Relaxed structures: amorphous C40N30Si30 at 3.053 g/cm³

A learned potential made each cell by melting and quenching, and DFT then relaxed it at 0 K.

A cell of the glass, at a fixed density (C40N30Si30), relaxed in r2SCAN+rVV10:
100
Lattice="9.824 0 0 0 9.824 0 0 0 9.824" pbc="T T T"
N 2.045 4.399 0.101
Si 4.577 5.513 0.196
C 9.147 3.796 0.341
Si 9.287 1.318 0.515
N 8.888 7.921 0.482
N 5.912 1.651 0.713
C 8.014 4.518 0.665
N 1.62 6.955 1.127
C 5.781 8.741 1.119
C 4.27 9.166 1.128
Si 4.62 2.684 1.154
C 0 2.913 1.273
C 2.907 1.913 1.354
Si 1.752 3.345 1.395
Si 0.108 7.575 1.742
Si 6.67 0.558 1.783
N 3.978 5.844 1.778
N 8.351 0.939 1.891
Si 2.353 5.927 2.283
Si 7.976 5.246 2.358
C 3.784 9.616 2.381
C 1.543 0.174 2.622
C 2.788 0.959 2.595
N 5.136 3.474 2.568
Si 6.058 7.542 2.563
C 0.716 9.099 2.564
Si 8.949 2.382 2.736
N 1.823 4.315 2.802
N 6.481 5.907 2.762
Si 4.974 5.123 2.926
N 9.308 6.366 2.917
N 6.406 1.172 3.376
N 7.852 3.738 3.403
Si 6.223 2.82 3.638
C 4.245 9.255 3.64
N 2.146 6.765 3.766
C 4.911 7.984 3.948
N 0.208 2.233 4.021
C 3.164 1.444 4.114
C 6.516 8.162 4.232
Si 1.329 3.562 4.296
Si 0.566 6.447 4.383
N 4.265 5.27 4.46
Si 6.894 0.073 4.567
C 3.929 0.429 4.635
Si 3.611 6.841 4.694
N 8.544 0.143 5.054
C 2.728 2.591 5.071
Si 8.278 4.355 5.096
N 5.604 3.115 5.165
C 0.277 4.804 5.293
Si 9.247 1.66 5.42
Si 4.113 3.867 5.411
C 7.198 7.45 5.398
N 0.422 7.658 5.599
C 7.419 5.939 5.714
N 8.002 2.787 5.846
Si 8.831 8.497 5.89
C 4.54 0.348 5.997
C 6.034 0.496 6.099
N 3.054 6.997 6.292
Si 6.444 2.289 6.362
Si 2.133 1.618 6.687
C 6.595 7.979 6.676
Si 1.737 8.073 6.691
N 0.395 1.703 6.781
C 0.387 4.791 6.807
C 2.373 9.704 6.85
N 4.14 4.42 7.028
C 7.219 5.839 7.089
C 6.291 9.255 7.078
C 3.81 9.677 7.086
Si 3.141 5.745 7.434
N 9.028 9.004 7.545
C 1.509 4.942 7.575
C 6.659 7.014 7.642
C 9.113 4.476 7.815
N 5.85 2.535 7.912
Si 9.532 0.769 8.008
C 7.844 4.995 8.055
N 2.891 2.171 8.2
Si 4.287 3.202 8.216
N 1.285 7.589 8.348
C 4.343 9.467 8.392
C 5.887 9.494 8.479
C 9.735 3.921 8.919
C 1.271 4.352 8.897
N 3.608 6.413 8.942
Si 9.6 8.096 8.864
Si 6.517 1.399 8.974
N 8.225 1.365 8.971
C 6.353 7.186 8.996
N 0.749 0.638 9.404
C 7.344 5.106 9.411
Si 2.465 1.037 9.491
C 6.139 8.442 9.502
Si 2.493 7.536 9.576
C 3.561 9.294 9.643
C 6.277 5.987 9.733
N 4.522 3.829 9.76

A cell of the glass, at a fixed density (C40N30Si30), relaxed in r2SCAN+rVV10:
100
Lattice="9.824 0 0 0 9.824 0 0 0 9.824" pbc="T T T"
C 4.715 0.911 0.125
C 6.696 2.317 0.089
C 7.135 3.762 0.191
C 7.843 7.137 0.181
Si 1.482 3.623 0.302
Si 1.17 0.675 0.48
C 5.415 2.183 0.499
C 9.49 3.807 0.764
Si 5.427 7.907 0.752
C 4.463 4.628 0.891
N 2.309 9.282 0.909
C 4.811 3.313 1.248
N 2.238 6.654 1.322
C 6.947 6.905 1.346
Si 3.71 0.209 1.531
C 7.357 4.17 1.814
N 0.48 1.235 1.936
N 2.032 3.752 1.945
C 8.86 3.995 1.941
Si 2.992 5.219 1.938
N 4.819 8.87 2.122
C 6.881 5.62 2.21
Si 1.906 8.148 2.19
N 0.216 8.322 2.437
N 7.67 0.118 2.456
Si 9.276 0.062 2.742
Si 1.668 2.225 2.674
N 3.103 1.256 2.793
C 5.041 3.28 2.774
C 7.586 6.877 2.79
C 6.56 3.387 2.927
C 5.713 5.559 3.095
Si 6.261 9.337 3.056
C 4.719 4.638 3.343
Si 9.373 7.039 3.313
Si 9.683 4.286 3.531
N 0.718 5.73 3.589
C 3.545 5.473 3.739
C 5.426 6.779 3.688
Si 4.33 1.848 3.8
C 6.569 7.636 3.848
C 4.109 6.86 3.959
N 0.8 2.841 4.131
N 5.578 0.691 4.166
N 9.712 0.27 4.428
Si 3.009 8.305 4.439
N 8.459 4.56 4.739
Si 7.119 3.51 4.762
Si 2.061 5.753 4.756
N 9.034 7.355 4.963
Si 9.488 1.773 5.143
N 3.502 2.526 5.186
N 7.815 2.022 5.256
N 2.061 7.281 5.452
Si 9.152 8.921 5.546
Si 6.648 0.797 5.578
Si 1.887 3.017 5.621
Si 8.729 5.892 5.8
Si 6.579 7.76 5.837
N 7.513 9.23 6.041
N 6.009 3.745 6.089
C 1.809 4.726 6.219
Si 4.089 9.613 6.402
Si 4.716 2.659 6.461
N 7.182 6.266 6.552
N 5.317 1.076 6.656
C 0.642 2.134 6.692
C 0.537 5.511 6.747
N 5.049 8.166 6.721
N 0.575 8.921 6.661
Si 1.236 7.345 7.017
N 4.44 5.553 7.189
Si 6.112 5.054 7.254
Si 1.136 0.465 7.452
N 2.887 0.381 7.574
C 9.785 3.155 7.62
Si 3.065 4.624 7.671
C 9.719 4.632 7.709
N 3.786 3.049 7.831
Si 4.26 7.107 7.84
N 2.598 7.371 8.124
C 9.026 2.682 8.644
Si 3.43 1.596 8.707
C 8.964 5.063 8.802
C 0.093 7.375 8.934
C 9.819 0.243 8.969
C 8.794 1.349 9.042
C 6.263 4.697 9.132
N 2.131 4.907 9.143
C 9.296 8.69 9.151
C 8.887 6.407 9.333
C 7.517 1.18 9.53
C 8.523 3.822 9.47
Si 1.787 6.645 9.466
N 4.839 6.723 9.455
N 2.034 2.038 9.643
C 7.983 8.532 9.599
C 7.003 9.657 9.612
C 5.167 5.328 9.73
C 5.64 9.514 9.651

A cell of the glass, at a fixed density (C40N30Si30), relaxed in r2SCAN+rVV10:
100
Lattice="9.824 0 0 0 9.824 0 0 0 9.824" pbc="T T T"
C 1.937 4.685 0.144
C 7.495 7.059 0.125
C 4.815 7.224 0.115
C 3.365 4.779 0.217
N 0.81 7.219 0.326
C 6.149 7.648 0.322
C 7.235 8.571 0.413
N 1.512 1.012 0.643
Si 5.802 3.748 0.59
Si 0.407 5.577 0.62
C 3.937 3.443 0.661
N 6.872 2.437 0.76
Si 3.032 0.31 1.148
N 6.177 5.023 1.701
Si 7.554 6.061 1.666
N 2.638 8.597 1.748
Si 1.061 7.983 1.848
N 9.097 5.423 1.855
Si 4 7.57 1.857
N 9.255 2.362 2.041
Si 0.501 1.024 2.103
Si 7.944 8.898 2.139
N 9.662 9.243 2.073
Si 7.595 2.162 2.338
N 3.845 1.215 2.372
Si 3.407 2.928 2.385
N 7.038 0.507 2.544
N 3.665 6.048 2.549
N 1.992 3.93 2.782
N 5.062 8.455 2.917
Si 5.283 0.347 2.999
Si 5.059 5.121 2.979
Si 0.433 3.348 3.149
N 1.084 6.784 3.095
C 7.643 7.288 3.052
N 4.541 3.571 3.467
Si 2.294 5.574 3.481
Si 9.312 6.255 3.593
N 7.126 3.15 3.689
C 0.975 1.767 3.914
Si 6.074 7.5 4.037
N 9.549 4.575 4.104
N 5.531 5.91 4.415
N 5.499 1.072 4.546
Si 5.635 2.777 4.521
C 0.102 0.809 4.625
Si 8.249 3.817 4.856
C 0.56 9.328 4.882
C 1.953 1.922 5.004
C 2.057 9.244 5.096
C 2.729 5.337 5.338
C 8.996 7.19 5.288
N 2.693 8.153 5.309
C 9.276 8.57 5.405
C 2.59 0.734 5.471
C 8.878 1.095 5.47
N 5.876 8.344 5.507
Si 6.399 0.139 5.696
Si 4.574 5.174 5.685
C 8.531 2.389 5.873
C 1.914 2.914 6.021
N 5.319 3.622 6.013
C 8.299 9.671 5.978
C 1.802 4.39 6.083
C 7.931 5.15 6.132
C 8.141 6.544 6.205
Si 2.538 6.955 6.413
C 3.122 1.04 6.75
Si 5.738 7.62 7.048
C 1.038 5.005 7.062
N 4.783 6.138 7.126
C 5.69 0.948 7.173
C 2.399 2.239 7.207
N 1.094 6.375 7.263
Si 9.041 2.95 7.448
C 7.803 4.446 7.361
C 7.629 7.3 7.434
C 4.347 0.995 7.465
Si 6.2 3.542 7.491
Si 8.428 9.021 7.775
N 6.423 1.897 7.964
N 2.797 7.883 7.984
C 0.455 4.131 8.119
N 0.281 9.103 8.299
C 2.701 2.996 8.391
C 8.197 5.235 8.5
Si 1.201 7.62 8.536
Si 4.275 8.466 8.618
N 9.062 1.773 8.738
C 7.728 6.552 8.673
Si 0.686 0.85 8.92
C 4.165 1.319 8.904
C 1.686 3.87 8.897
N 5.733 4.435 8.867
Si 4.539 5.671 8.903
C 9.391 4.917 9.007
N 7.482 9.548 9.197
Si 7.429 1.436 9.275
C 3.658 2.584 9.284
C 4.173 0.157 9.605

A cell of the glass, at a fixed density (C40N30Si30), relaxed in r2SCAN+rVV10:
100
Lattice="9.824 0 0 0 9.824 0 0 0 9.824" pbc="T T T"
Si 9 6.058 0.181
Si 1.195 8.625 0.158
Si 8.601 0.564 0.312
C 5.347 0.787 0.344
N 2.862 8.792 0.449
Si 3.448 0.6 0.497
N 3.547 6.14 0.614
N 4.037 3.378 0.722
N 0.861 6.734 0.768
C 7.357 2.289 0.937
Si 4.742 4.93 0.856
Si 6.088 8.88 0.857
N 0.329 9.801 1.005
C 6.118 1.569 1.35
N 7.702 9.135 1.409
Si 3.593 7.612 1.512
N 7.967 6.366 1.553
N 2.651 1.352 1.78
C 0.418 2.903 1.934
N 5.084 8.204 2.048
Si 0.985 1.053 2.208
Si 3.172 2.953 2.156
C 7.748 3.05 2.257
C 1.534 3.725 2.299
Si 7.019 5.021 2.288
N 5.309 5.165 2.445
Si 8.127 7.873 2.53
C 9.109 3.475 2.598
Si 1.097 6.64 2.639
C 6.041 1.489 2.766
N 2.569 7.464 2.885
C 1.127 4.772 3.24
C 7.176 2.177 3.309
N 9.685 7.651 3.292
C 9.516 4.497 3.469
Si 5.479 8.786 3.641
C 5.217 0.753 3.687
N 3.685 3.452 3.694
N 7.085 8.151 3.9
C 0.8 0.486 4.028
C 7.315 5.075 4.042
Si 4.743 4.748 4.104
C 2.32 0.331 4.312
Si 2.872 8.389 4.323
C 8.667 5.158 4.405
C 7.588 1.925 4.634
Si 2.419 4.174 4.686
Si 0.254 8.608 4.72
N 4.453 8.052 4.809
C 5.203 1.328 5.036
C 6.341 4.8 4.97
C 0.304 1.44 5.086
C 8.919 2.064 5.321
N 3.51 5.363 5.253
C 2.704 1.129 5.352
C 6.461 1.814 5.523
N 1.676 7.99 5.508
Si 7.429 7.92 5.582
C 8.912 5.718 5.652
C 4.039 1.368 5.84
C 1.469 1.758 6.027
C 1.544 3.259 5.995
N 8.951 8.622 5.993
C 8.935 3.19 6.263
C 0.369 3.914 6.262
C 6.982 4.919 6.291
C 7.709 6.222 6.328
C 0.215 5.364 6.395
Si 4.809 8.04 6.485
N 6.31 8.837 6.543
C 7.631 3.664 6.604
C 6.704 2.495 6.797
Si 3.632 5.421 7
Si 2.138 8.131 7.181
N 4.936 6.527 7.287
N 3.626 8.965 7.351
C 0.569 6.103 7.539
Si 4.089 0.837 7.561
C 7.877 6.711 7.722
Si 9.124 8.512 7.717
N 3.921 4.017 7.81
C 2.035 6.399 7.837
Si 1.171 1.181 7.969
C 6.38 2.295 8.101
N 0.993 9.141 8.168
Si 6.588 9.301 8.158
C 9.271 6.76 8.295
Si 6.192 6.468 8.516
C 5.644 1.042 8.606
N 8.199 9.626 8.596
N 2.848 1.464 8.741
N 0.012 1.844 9.004
Si 3.162 3.286 9.026
N 5.955 8.053 9.225
Si 7.132 3.571 9.352
N 1.686 4.13 9.429
N 8.741 4.369 9.62
N 6.099 5.04 9.604
Si 2.114 5.806 9.554
Si 0.243 3.306 9.783

A cell of the glass, at a fixed density (C40N30Si30), relaxed in r2SCAN+rVV10:
100
Lattice="9.824 0 0 0 9.824 0 0 0 9.824" pbc="T T T"
C 1.548 7.949 0.03
C 3.679 3.461 0.062
C 5.802 9.374 0.051
Si 8.047 2.075 0.208
N 5.806 5.477 0.201
Si 0.034 3.686 0.272
C 4.645 8.372 0.35
Si 0.115 0.315 0.463
Si 5.475 3.805 0.691
C 0.756 6.771 0.714
N 8.268 0.485 0.805
N 8.403 3.464 1.123
C 1.859 5.761 1.076
C 2.228 8.778 1.113
Si 5.51 6.913 1.209
C 3.559 8.94 1.278
C 1.154 4.458 1.491
Si 6.938 9.54 1.538
Si 2.527 3.202 1.636
N 6.906 7.827 1.771
C 1.092 9.416 1.948
C 0.109 7.049 2.063
N 1.801 1.872 2.232
N 5.856 3.735 2.389
N 4.202 1.139 2.506
Si 7.623 3.927 2.519
C 4.013 9.678 2.52
N 4.594 6.354 2.554
C 0.218 8.408 2.601
Si 8.122 7.03 2.655
C 1.283 0.828 2.76
Si 2.905 5.907 2.781
C 0.572 4.699 2.942
N 7.367 5.552 2.94
N 3.156 4.143 3.016
N 6.794 0.472 3.085
C 0.423 6.057 3.15
Si 5.699 5.258 3.334
N 8.26 2.98 3.783
Si 4.333 1.919 4.115
C 0.117 8.254 4.092
C 0.857 0.847 4.157
Si 7.153 1.802 4.234
C 3.294 3.467 4.18
C 8.406 7.883 4.278
Si 4.21 8.821 4.289
Si 0.004 3.528 4.364
C 0.742 6.805 4.439
Si 7.124 9.161 4.357
C 2.313 6.597 4.514
N 5.756 8.202 4.825
C 0.558 9.473 4.807
C 0.901 2.072 4.933
N 5.75 2.613 4.913
N 2.941 7.868 4.965
N 4.043 0.532 5.09
N 5.553 5.426 5.051
N 7.603 0.602 5.351
C 3.105 4.153 5.388
C 2.621 5.47 5.519
N 8.024 7.033 5.535
N 9.462 4.479 5.85
Si 9.491 6.171 5.836
Si 6.286 6.837 5.773
Si 5.597 3.988 6.042
C 0.729 9.544 6.288
Si 2.336 8.552 6.453
Si 0.446 1.624 6.633
Si 4.358 0.771 6.729
C 3.707 3.711 6.705
C 2.577 5.762 6.902
Si 7.497 0.88 6.975
N 8.592 2.177 7.115
Si 8.537 3.892 7.238
C 6.833 4.509 7.291
C 3.551 2.324 7.356
N 0.287 6.889 7.435
N 3.607 9.187 7.438
N 5.88 0.972 7.482
C 1.879 6.957 7.472
C 3.247 4.764 7.636
Si 9.675 8.669 7.621
N 5.7 7.252 7.703
N 8.077 9.268 7.762
C 1.144 1.99 8.29
C 2.474 1.989 8.283
Si 6.537 5.768 8.498
Si 4.117 7.915 8.472
Si 6.962 8.332 8.622
N 9.433 4.557 8.659
C 2.446 7.07 8.887
C 3.726 2.195 8.985
Si 9.441 6.219 9.005
N 7.85 6.86 8.953
Si 5.359 1.22 9.134
C 3.19 4.664 9.064
N 0.577 8.865 9.176
C 0.262 1.972 9.51
C 2.616 5.76 9.635
N 6.356 2.432 9.807
